Relaxed crystal structures

Hf5Sb4 (I4/m), relaxed in r2SCAN:
{"group": "I4/m", "cell": {"a": 10.856, "c": 3.898}, "sites": [["Hf", "2a", 0, 0, 0], ["Hf", "8h", 0.3065, 0.3794, 0], ["Sb", "8h", 0.063, 0.2744, 0]]}

Ta5Sb4 (I4/m), relaxed in r2SCAN:
{"group": "I4/m", "cell": {"a": 10.303, "c": 3.574}, "sites": [["Ta", "2a", 0, 0, 0], ["Ta", "8h", 0.3127, 0.373, 0], ["Sb", "8h", 0.0534, 0.294, 0]]}
